Relaxed crystal structures

Bi7ReSb24Se48 (Cm), relaxed in r2SCAN+rVV10:
{"group": "Cm", "cell": {"a": 23.47, "b": 16.049, "c": 14.857, "beta": 125.8}, "sites": [["Bi", "2a", 0, 0, 0], ["Bi", "4b", 0.0039, 0.2494, 0.998], ["Bi", "4b", 0.321, 0.3745, 0.9908], ["Bi", "4b", 0.346, 0.1223, 0.0107], ["Re", "2a", 0.5155, 0, 0.0276], ["Sb", "2a", 0.0387, 0, 0.3097], ["Sb", "2a", 0.1249, 0, 0.8339], ["Sb", "2a", 0.3623, 0, 0.548], ["Sb", "2a", 0.5438, 0, 0.3217], ["Sb", "2a", 0.6249, 0, 0.8388], ["Sb", "2a", 0.8613, 0, 0.5505], ["Sb", "4b", 0.0431, 0.2499, 0.3182], ["Sb", "4b", 0.126, 0.2456, 0.8355], ["Sb", "4b", 0.1892, 0.3748, 0.1419], ["Sb", "4b", 0.1906, 0.1234, 0.1306], ["Sb", "4b", 0.2713, 0.3743, 0.6637], ["Sb", "4b", 0.2732, 0.1232, 0.662], ["Sb", "4b", 0.3623, 0.2493, 0.5524], ["Sb", "4b", 0.438, 0.3755, 0.4078], ["Sb", "4b", 0.4402, 0.126, 0.4121], ["Se", "2a", 0.1393, 0, 0.1948], ["Se", "2a", 0.2272, 0, 0.5088], ["Se", "2a", 0.2364, 0, 0.0371], ["Se", "2a", 0.373, 0, 0.8957], ["Se", "2a", 0.4099, 0, 0.235], ["Se", "2a", 0.4915, 0, 0.568], ["Se", "2a", 0.6373, 0, 0.2013], ["Se", "2a", 0.7282, 0, 0.5143], ["Se", "2a", 0.7373, 0, 0.04], ["Se", "2a", 0.8351, 0, 0.8716], ["Se", "2a", 0.9075, 0, 0.236], ["Se", "2a", 0.9895, 0, 0.5617], ["Se", "4b", 0.0587, 0.3932, 0.9507], ["Se", "4b", 0.0699, 0.1267, 0.9335], ["Se", "4b", 0.0747, 0.1253, 0.4621], ["Se", "4b", 0.0778, 0.374, 0.468], ["Se", "4b", 0.1397, 0.2477, 0.1987], ["Se", "4b", 0.1765, 0.376, 0.7825], ["Se", "4b", 0.1775, 0.1239, 0.782], ["Se", "4b", 0.2266, 0.2477, 0.5132], ["Se", "4b", 0.2353, 0.254, 0.0391], ["Se", "4b", 0.3083, 0.3785, 0.3923], ["Se", "4b", 0.31, 0.126, 0.3924], ["Se", "4b", 0.3378, 0.2489, 0.8763], ["Se", "4b", 0.3997, 0.3737, 0.7289], ["Se", "4b", 0.4005, 0.1272, 0.7203], ["Se", "4b", 0.4091, 0.2461, 0.2291], ["Se", "4b", 0.4809, 0.3763, 0.1153], ["Se", "4b", 0.4901, 0.2503, 0.5684], ["Se", "4b", 0.4921, 0.1178, 0.1186]]}

Bi7TaSb24Se48 (Cm), relaxed in r2SCAN+rVV10:
{"group": "Cm", "cell": {"a": 23.617, "b": 16.102, "c": 14.694, "beta": 125.76}, "sites": [["Bi", "2a", 0, 0, 0], ["Bi", "4b", 0.0005, 0.2474, 0.0034], ["Bi", "4b", 0.1557, 0.3758, 0.9847], ["Bi", "4b", 0.1823, 0.125, 0.0104], ["Ta", "2a", 0.4902, 0, 0.9881], ["Sb", "2a", 0.1399, 0, 0.4501], ["Sb", "2a", 0.3746, 0, 0.1557], ["Sb", "2a", 0.4565, 0, 0.6765], ["Sb", "2a", 0.6381, 0, 0.449], ["Sb", "2a", 0.8719, 0, 0.1585], ["Sb", "2a", 0.9584, 0, 0.6813], ["Sb", "4b", 0.0582, 0.3741, 0.5827], ["Sb", "4b", 0.0597, 0.1243, 0.5861], ["Sb", "4b", 0.1386, 0.2507, 0.4472], ["Sb", "4b", 0.2297, 0.1249, 0.3361], ["Sb", "4b", 0.2305, 0.3753, 0.34], ["Sb", "4b", 0.3119, 0.3766, 0.8674], ["Sb", "4b", 0.3157, 0.1249, 0.8606], ["Sb", "4b", 0.3715, 0.2552, 0.1586], ["Sb", "4b", 0.4573, 0.2502, 0.6801], ["Se", "2a", 0.0102, 0, 0.4291], ["Se", "2a", 0.0893, 0, 0.7571], ["Se", "2a", 0.1658, 0, 0.1283], ["Se", "2a", 0.2602, 0, 0.954], ["Se", "2a", 0.2731, 0, 0.4873], ["Se", "2a", 0.3672, 0, 0.7983], ["Se", "2a", 0.5081, 0, 0.4252], ["Se", "2a", 0.5893, 0, 0.7633], ["Se", "2a", 0.635, 0, 0.1041], ["Se", "2a", 0.7607, 0, 0.9532], ["Se", "2a", 0.7732, 0, 0.4926], ["Se", "2a", 0.8626, 0, 0.8025], ["Se", "4b", 0.0095, 0.2511, 0.425], ["Se", "4b", 0.0103, 0.3788, 0.8829], ["Se", "4b", 0.0202, 0.1239, 0.8851], ["Se", "4b", 0.0896, 0.2522, 0.7642], ["Se", "4b", 0.102, 0.1248, 0.2715], ["Se", "4b", 0.1028, 0.3725, 0.2767], ["Se", "4b", 0.1631, 0.2512, 0.1236], ["Se", "4b", 0.1888, 0.3748, 0.6071], ["Se", "4b", 0.1906, 0.1233, 0.6101], ["Se", "4b", 0.2624, 0.2455, 0.9517], ["Se", "4b", 0.274, 0.2515, 0.489], ["Se", "4b", 0.3183, 0.376, 0.2096], ["Se", "4b", 0.3232, 0.1255, 0.2148], ["Se", "4b", 0.363, 0.2513, 0.8014], ["Se", "4b", 0.4217, 0.1256, 0.5288], ["Se", "4b", 0.423, 0.3744, 0.531], ["Se", "4b", 0.431, 0.3745, 0.0678], ["Se", "4b", 0.4408, 0.1111, 0.0595]]}

Bi7TcSb24Se48 (P1), relaxed in r2SCAN+rVV10:
{"group": "P1", "cell": {"a": 14.452, "b": 14.299, "c": 14.6, "alpha": 59.89, "beta": 118.05, "gamma": 111.74}, "sites": [["Tc", "1a", 0.0334, 0.3328, 0.5441], ["Bi", "1a", 0.2332, 0.8898, 0.507], ["Bi", "1a", 0.541, 0.8532, 0.5079], ["Bi", "1a", 0.7307, 0.4062, 0.4943], ["Bi", "1a", 0.2922, 0.6054, 0.4957], ["Bi", "1a", 0.4755, 0.1498, 0.5005], ["Bi", "1a", 0.7899, 0.1021, 0.5142], ["Bi", "1a", 1.0086, 0.6155, 0.5408], ["Sb", "1a", 0.8875, 0.4752, 0.0643], ["Sb", "1a", 0.3419, 0.7719, 0.9318], ["Sb", "1a", 0.1684, 0.2192, 0.3548], ["Sb", "1a", 0.0937, 0.0464, 0.6447], ["Sb", "1a", 0.5739, 0.7952, 0.8402], ["Sb", "1a", 0.6611, 0.4429, 0.1609], ["Sb", "1a", 0.3842, 0.9786, 0.0537], ["Sb", "1a", 0.845, 0.2689, 0.9336], ["Sb", "1a", 0.6814, 0.7301, 0.349], ["Sb", "1a", 0.6002, 0.5401, 0.6411], ["Sb", "1a", 0.074, 0.2955, 0.8393], ["Sb", "1a", 0.1716, 0.941, 0.1749], ["Sb", "1a", 0.1337, 0.7233, 0.0653], ["Sb", "1a", 0.5978, 0.0166, 0.9309], ["Sb", "1a", 0.4126, 0.4743, 0.356], ["Sb", "1a", 0.3508, 0.2884, 0.6412], ["Sb", "1a", 0.8234, 0.0495, 0.8317], ["Sb", "1a", 0.9204, 0.6878, 0.1779], ["Sb", "1a", 0.6364, 0.2276, 0.0587], ["Sb", "1a", 0.0929, 0.5212, 0.9305], ["Sb", "1a", 0.9241, 0.9771, 0.3539], ["Sb", "1a", 0.8482, 0.79, 0.6415], ["Sb", "1a", 0.3236, 0.5474, 0.8323], ["Sb", "1a", 0.4165, 0.193, 0.165], ["Se", "1a", 0.7614, 0.6155, 0.018], ["Se", "1a", 0.4743, 0.6286, 0.9861], ["Se", "1a", 0.1766, 0.2244, 0.7052], ["Se", "1a", 0.0979, 0.0427, 0.2984], ["Se", "1a", 0.0183, 0.3442, 0.0885], ["Se", "1a", 0.2146, 0.908, 0.8928], ["Se", "1a", 0.2741, 0.101, 0.5617], ["Se", "1a", 0.9866, 0.2003, 0.4512], ["Se", "1a", 0.4447, 0.9283, 0.7627], ["Se", "1a", 0.7846, 0.3092, 0.2309], ["Se", "1a", 0.3705, 0.0101, 0.3827], ["Se", "1a", 0.8866, 0.23, 0.6436], ["Se", "1a", 0.2515, 0.116, 0.0165], ["Se", "1a", 0.9788, 0.1319, 0.9861], ["Se", "1a", 0.6682, 0.7074, 0.7068], ["Se", "1a", 0.6208, 0.5623, 0.2923], ["Se", "1a", 0.4998, 0.8331, 0.0942], ["Se", "1a", 0.7223, 0.4097, 0.9015], ["Se", "1a", 0.781, 0.612, 0.5591], ["Se", "1a", 0.4847, 0.6592, 0.4354], ["Se", "1a", 0.9441, 0.4303, 0.7516], ["Se", "1a", 0.2995, 0.8156, 0.2361], ["Se", "1a", 0.8995, 0.4782, 0.4097], ["Se", "1a", 0.3905, 0.7378, 0.6204], ["Se", "1a", 0.0031, 0.8628, 0.0263], ["Se", "1a", 0.7257, 0.8719, 0.9922], ["Se", "1a", 0.4206, 0.4607, 0.7012], ["Se", "1a", 0.3386, 0.2956, 0.2956], ["Se", "1a", 0.2562, 0.5891, 0.0945], ["Se", "1a", 0.4674, 0.1551, 0.8915], ["Se", "1a", 0.5309, 0.3545, 0.5563], ["Se", "1a", 0.2451, 0.4111, 0.4272], ["Se", "1a", 0.6884, 0.1718, 0.7643], ["Se", "1a", 0.0514, 0.5655, 0.2393], ["Se", "1a", 0.6177, 0.2631, 0.383], ["Se", "1a", 0.1484, 0.4765, 0.628], ["Se", "1a", 0.5021, 0.3667, 0.0086], ["Se", "1a", 0.2307, 0.3869, 0.9849], ["Se", "1a", 0.9217, 0.9601, 0.7133], ["Se", "1a", 0.8593, 0.808, 0.3016], ["Se", "1a", 0.7684, 0.0975, 0.0934], ["Se", "1a", 0.9653, 0.6542, 0.9042], ["Se", "1a", 0.0295, 0.8686, 0.5659], ["Se", "1a", 0.7361, 0.9161, 0.4407], ["Se", "1a", 0.19, 0.6805, 0.7392], ["Se", "1a", 0.5425, 0.0635, 0.2305], ["Se", "1a", 0.1222, 0.7534, 0.3895], ["Se", "1a", 0.6372, 0.9882, 0.6279]]}

Bi7PtSb24Se48 (P1), relaxed in r2SCAN+rVV10:
{"group": "P1", "cell": {"a": 14.437, "b": 14.259, "c": 14.621, "alpha": 60.09, "beta": 118.06, "gamma": 111.53}, "sites": [["Pt", "1a", 0.0561, 0.3495, 0.5432], ["Bi", "1a", 0.2333, 0.8922, 0.5045], ["Bi", "1a", 0.5418, 0.8551, 0.5088], ["Bi", "1a", 0.7339, 0.4128, 0.4903], ["Bi", "1a", 0.2928, 0.6061, 0.4994], ["Bi", "1a", 0.4789, 0.1522, 0.4998], ["Bi", "1a", 0.7955, 0.107, 0.518], ["Bi", "1a", 1.0077, 0.616, 0.5395], ["Sb", "1a", 0.8851, 0.4717, 0.0649], ["Sb", "1a", 0.3371, 0.7678, 0.936], ["Sb", "1a", 0.1714, 0.2236, 0.3564], ["Sb", "1a", 0.0981, 0.053, 0.6457], ["Sb", "1a", 0.5727, 0.7871, 0.853], ["Sb", "1a", 0.6576, 0.4389, 0.1612], ["Sb", "1a", 0.378, 0.9753, 0.0528], ["Sb", "1a", 0.8424, 0.2679, 0.9323], ["Sb", "1a", 0.6875, 0.7377, 0.3453], ["Sb", "1a", 0.6039, 0.5461, 0.6381], ["Sb", "1a", 0.0668, 0.2961, 0.8277], ["Sb", "1a", 0.1667, 0.9403, 0.1742], ["Sb", "1a", 0.1279, 0.7217, 0.0635], ["Sb", "1a", 0.5968, 0.0059, 0.9415], ["Sb", "1a", 0.4172, 0.4772, 0.354], ["Sb", "1a", 0.3596, 0.2909, 0.6448], ["Sb", "1a", 0.8162, 0.0523, 0.824], ["Sb", "1a", 0.9207, 0.6812, 0.186], ["Sb", "1a", 0.6332, 0.2255, 0.0565], ["Sb", "1a", 0.0897, 0.5195, 0.9292], ["Sb", "1a", 0.9289, 0.9872, 0.3538], ["Sb", "1a", 0.8516, 0.7962, 0.6405], ["Sb", "1a", 0.3215, 0.5449, 0.8358], ["Sb", "1a", 0.4119, 0.1905, 0.163], ["Se", "1a", 0.7614, 0.6124, 0.0233], ["Se", "1a", 0.4692, 0.6222, 0.9935], ["Se", "1a", 0.1878, 0.2364, 0.7004], ["Se", "1a", 0.1008, 0.0478, 0.2978], ["Se", "1a", 0.0157, 0.3425, 0.0855], ["Se", "1a", 0.2091, 0.9086, 0.8882], ["Se", "1a", 0.2762, 0.1039, 0.563], ["Se", "1a", 0.9903, 0.2123, 0.4586], ["Se", "1a", 0.4436, 0.9227, 0.775], ["Se", "1a", 0.7804, 0.3029, 0.2306], ["Se", "1a", 0.3709, 0.0116, 0.3816], ["Se", "1a", 0.8724, 0.2235, 0.6555], ["Se", "1a", 0.2468, 0.1148, 0.0143], ["Se", "1a", 0.976, 0.1353, 0.9788], ["Se", "1a", 0.6716, 0.7113, 0.7064], ["Se", "1a", 0.6398, 0.575, 0.2857], ["Se", "1a", 0.4881, 0.8222, 0.1044], ["Se", "1a", 0.7185, 0.4089, 0.9034], ["Se", "1a", 0.7852, 0.6207, 0.556], ["Se", "1a", 0.4873, 0.6628, 0.4342], ["Se", "1a", 0.9413, 0.434, 0.7457], ["Se", "1a", 0.2958, 0.8168, 0.2312], ["Se", "1a", 0.9142, 0.4711, 0.4172], ["Se", "1a", 0.3917, 0.7401, 0.6204], ["Se", "1a", -0.0023, 0.859, 0.0305], ["Se", "1a", 0.718, 0.858, 1.0062], ["Se", "1a", 0.4269, 0.4654, 0.7016], ["Se", "1a", 0.3388, 0.297, 0.2949], ["Se", "1a", 0.2476, 0.5831, 0.0972], ["Se", "1a", 0.4632, 0.1518, 0.8893], ["Se", "1a", 0.5412, 0.3601, 0.5516], ["Se", "1a", 0.2568, 0.4155, 0.427], ["Se", "1a", 0.6746, 0.1605, 0.7743], ["Se", "1a", 0.0559, 0.5666, 0.2379], ["Se", "1a", 0.6186, 0.2656, 0.3821], ["Se", "1a", 0.1522, 0.4809, 0.631], ["Se", "1a", 0.4991, 0.3636, 0.0078], ["Se", "1a", 0.2252, 0.3854, 0.9809], ["Se", "1a", 0.9261, 0.9652, 0.7162], ["Se", "1a", 0.8656, 0.8199, 0.3], ["Se", "1a", 0.7728, 0.1008, 0.0946], ["Se", "1a", 0.9586, 0.6512, 0.9048], ["Se", "1a", 0.0333, 0.8774, 0.5653], ["Se", "1a", 0.7396, 0.9224, 0.4413], ["Se", "1a", 0.1899, 0.6817, 0.7397], ["Se", "1a", 0.5362, 0.059, 0.2264], ["Se", "1a", 0.1235, 0.7552, 0.3881], ["Se", "1a", 0.6355, 0.9887, 0.6292]]}

Bi7ZrSb24Se48 (Cm), relaxed in r2SCAN+rVV10:
{"group": "Cm", "cell": {"a": 23.812, "b": 16.109, "c": 14.892, "beta": 128.06}, "sites": [["Bi", "2a", 0, 0, 0], ["Bi", "4b", 0.0048, 0.251, 0.0075], ["Bi", "4b", 0.1656, 0.3724, 0.982], ["Bi", "4b", 0.1796, 0.1229, 0.9979], ["Zr", "2a", 0.5174, 0, 0.0371], ["Sb", "2a", 0.1285, 0, 0.4169], ["Sb", "2a", 0.3762, 0, 0.1563], ["Sb", "2a", 0.4535, 0, 0.6804], ["Sb", "2a", 0.6271, 0, 0.4241], ["Sb", "2a", 0.8762, 0, 0.1522], ["Sb", "2a", 0.9554, 0, 0.6847], ["Sb", "4b", 0.0573, 0.3744, 0.5849], ["Sb", "4b", 0.058, 0.1237, 0.5855], ["Sb", "4b", 0.1261, 0.2491, 0.4226], ["Sb", "4b", 0.2315, 0.1264, 0.3261], ["Sb", "4b", 0.232, 0.3779, 0.3196], ["Sb", "4b", 0.307, 0.3742, 0.8531], ["Sb", "4b", 0.3127, 0.1218, 0.8504], ["Sb", "4b", 0.3753, 0.2527, 0.1547], ["Sb", "4b", 0.4538, 0.2505, 0.6815], ["Se", "2a", 0.0041, 0, 0.4313], ["Se", "2a", 0.0871, 0, 0.7641], ["Se", "2a", 0.1681, 0, 0.1209], ["Se", "2a", 0.2592, 0, 0.9486], ["Se", "2a", 0.2642, 0, 0.4763], ["Se", "2a", 0.3751, 0, 0.8133], ["Se", "2a", 0.5044, 0, 0.4298], ["Se", "2a", 0.5872, 0, 0.7673], ["Se", "2a", 0.6626, 0, 0.1131], ["Se", "2a", 0.7597, 0, 0.9431], ["Se", "2a", 0.7629, 0, 0.4704], ["Se", "2a", 0.8571, 0, 0.7937], ["Se", "4b", 0.0042, 0.2494, 0.4298], ["Se", "4b", 0.0167, 0.1249, 0.8829], ["Se", "4b", 0.0172, 0.3839, 0.8963], ["Se", "4b", 0.0872, 0.2519, 0.7692], ["Se", "4b", 0.0956, 0.3828, 0.2227], ["Se", "4b", 0.0996, 0.124, 0.2451], ["Se", "4b", 0.1684, 0.2485, 0.1191], ["Se", "4b", 0.1814, 0.3771, 0.5772], ["Se", "4b", 0.1822, 0.1287, 0.5756], ["Se", "4b", 0.2609, 0.2457, 0.9447], ["Se", "4b", 0.2609, 0.256, 0.4689], ["Se", "4b", 0.324, 0.3759, 0.2046], ["Se", "4b", 0.3263, 0.1254, 0.2109], ["Se", "4b", 0.3604, 0.2485, 0.7962], ["Se", "4b", 0.4216, 0.1243, 0.531], ["Se", "4b", 0.423, 0.373, 0.5336], ["Se", "4b", 0.4282, 0.374, 0.0581], ["Se", "4b", 0.4344, 0.1168, 0.0577]]}

AgBi7Sb24Se48 (Cm), relaxed in r2SCAN+rVV10:
{"group": "Cm", "cell": {"a": 23.607, "b": 16.068, "c": 14.603, "beta": 125.03}, "sites": [["Ag", "2a", 0, 0, 0], ["Bi", "2a", 0.4929, 0, 0.0205], ["Bi", "4b", 0.1764, 0.1237, 0.0383], ["Bi", "4b", 0.1797, 0.3746, 0.043], ["Bi", "4b", 0.4952, 0.2533, 0.0152], ["Sb", "2a", 0.1256, 0, 0.4648], ["Sb", "2a", 0.3621, 0, 0.1746], ["Sb", "2a", 0.4398, 0, 0.6777], ["Sb", "2a", 0.6263, 0, 0.4669], ["Sb", "2a", 0.8647, 0, 0.1703], ["Sb", "2a", 0.9496, 0, 0.7013], ["Sb", "4b", 0.0392, 0.3761, 0.5846], ["Sb", "4b", 0.0432, 0.125, 0.5921], ["Sb", "4b", 0.1271, 0.2495, 0.4675], ["Sb", "4b", 0.2191, 0.125, 0.3576], ["Sb", "4b", 0.2236, 0.3762, 0.3653], ["Sb", "4b", 0.3066, 0.1257, 0.8862], ["Sb", "4b", 0.3076, 0.378, 0.8835], ["Sb", "4b", 0.365, 0.2529, 0.1689], ["Sb", "4b", 0.4515, 0.2519, 0.7049], ["Se", "2a", 0.0783, 0, 0.767], ["Se", "2a", 0.1395, 0, 0.1366], ["Se", "2a", 0.2488, 0, 0.9681], ["Se", "2a", 0.2608, 0, 0.5106], ["Se", "2a", 0.3561, 0, 0.8224], ["Se", "2a", 0.4926, 0, 0.4134], ["Se", "2a", 0.5711, 0, 0.7522], ["Se", "2a", 0.6574, 0, 0.1549], ["Se", "2a", 0.7467, 0, 0.9704], ["Se", "2a", 0.7628, 0, 0.5177], ["Se", "2a", 0.8642, 0, 0.8353], ["Se", "2a", 0.9944, 0, 0.4316], ["Se", "4b", 0.0143, 0.3759, 0.9079], ["Se", "4b", 0.015, 0.136, 0.8898], ["Se", "4b", 0.077, 0.2612, 0.7545], ["Se", "4b", 0.0914, 0.128, 0.2959], ["Se", "4b", 0.0947, 0.3785, 0.2973], ["Se", "4b", 0.1564, 0.2486, 0.1539], ["Se", "4b", 0.1743, 0.3747, 0.6314], ["Se", "4b", 0.1749, 0.1247, 0.6268], ["Se", "4b", 0.2472, 0.2498, 0.9698], ["Se", "4b", 0.2618, 0.2484, 0.5119], ["Se", "4b", 0.3118, 0.1218, 0.235], ["Se", "4b", 0.315, 0.3734, 0.2378], ["Se", "4b", 0.356, 0.2526, 0.8203], ["Se", "4b", 0.4065, 0.123, 0.5346], ["Se", "4b", 0.4091, 0.3747, 0.5504], ["Se", "4b", 0.4186, 0.3753, 0.0894], ["Se", "4b", 0.422, 0.1264, 0.0867], ["Se", "4b", 0.4938, 0.2527, 0.4283]]}

Bi7RhSb24Se48 (Cm), relaxed in r2SCAN+rVV10:
{"group": "Cm", "cell": {"a": 23.432, "b": 16.044, "c": 14.865, "beta": 125.84}, "sites": [["Bi", "2a", 0, 0, 0], ["Bi", "4b", 0.0041, 0.2508, 0.9988], ["Bi", "4b", 0.3211, 0.3744, 0.9904], ["Bi", "4b", 0.344, 0.1207, 0.0062], ["Rh", "2a", 0.5187, 0, 0.0327], ["Sb", "2a", 0.0386, 0, 0.3086], ["Sb", "2a", 0.1247, 0, 0.8355], ["Sb", "2a", 0.3634, 0, 0.5507], ["Sb", "2a", 0.5435, 0, 0.3207], ["Sb", "2a", 0.6244, 0, 0.8368], ["Sb", "2a", 0.8636, 0, 0.5536], ["Sb", "4b", 0.043, 0.2503, 0.3179], ["Sb", "4b", 0.1255, 0.2461, 0.8356], ["Sb", "4b", 0.1896, 0.375, 0.1406], ["Sb", "4b", 0.1913, 0.1235, 0.1317], ["Sb", "4b", 0.2709, 0.3744, 0.662], ["Sb", "4b", 0.2716, 0.1237, 0.6605], ["Sb", "4b", 0.3635, 0.2494, 0.5543], ["Sb", "4b", 0.4392, 0.3753, 0.4092], ["Sb", "4b", 0.4407, 0.1258, 0.4127], ["Se", "2a", 0.1399, 0, 0.1952], ["Se", "2a", 0.2274, 0, 0.5085], ["Se", "2a", 0.2377, 0, 0.0376], ["Se", "2a", 0.366, 0, 0.8879], ["Se", "2a", 0.4097, 0, 0.236], ["Se", "2a", 0.4925, 0, 0.5689], ["Se", "2a", 0.6378, 0, 0.201], ["Se", "2a", 0.7289, 0, 0.513], ["Se", "2a", 0.7368, 0, 0.0389], ["Se", "2a", 0.8353, 0, 0.8714], ["Se", "2a", 0.9075, 0, 0.2366], ["Se", "2a", 0.9914, 0, 0.5635], ["Se", "4b", 0.0597, 0.3946, 0.9536], ["Se", "4b", 0.0709, 0.1267, 0.934], ["Se", "4b", 0.0757, 0.1256, 0.4618], ["Se", "4b", 0.0784, 0.3743, 0.4677], ["Se", "4b", 0.1402, 0.2473, 0.1989], ["Se", "4b", 0.177, 0.1244, 0.7822], ["Se", "4b", 0.1766, 0.3759, 0.782], ["Se", "4b", 0.2274, 0.2486, 0.5116], ["Se", "4b", 0.2357, 0.2538, 0.0387], ["Se", "4b", 0.3095, 0.3781, 0.3955], ["Se", "4b", 0.3108, 0.1259, 0.3946], ["Se", "4b", 0.3376, 0.2489, 0.8752], ["Se", "4b", 0.4001, 0.1265, 0.7234], ["Se", "4b", 0.4001, 0.3738, 0.7299], ["Se", "4b", 0.4093, 0.2465, 0.2309], ["Se", "4b", 0.4811, 0.3763, 0.1158], ["Se", "4b", 0.4914, 0.1161, 0.1168], ["Se", "4b", 0.4916, 0.2503, 0.5691]]}
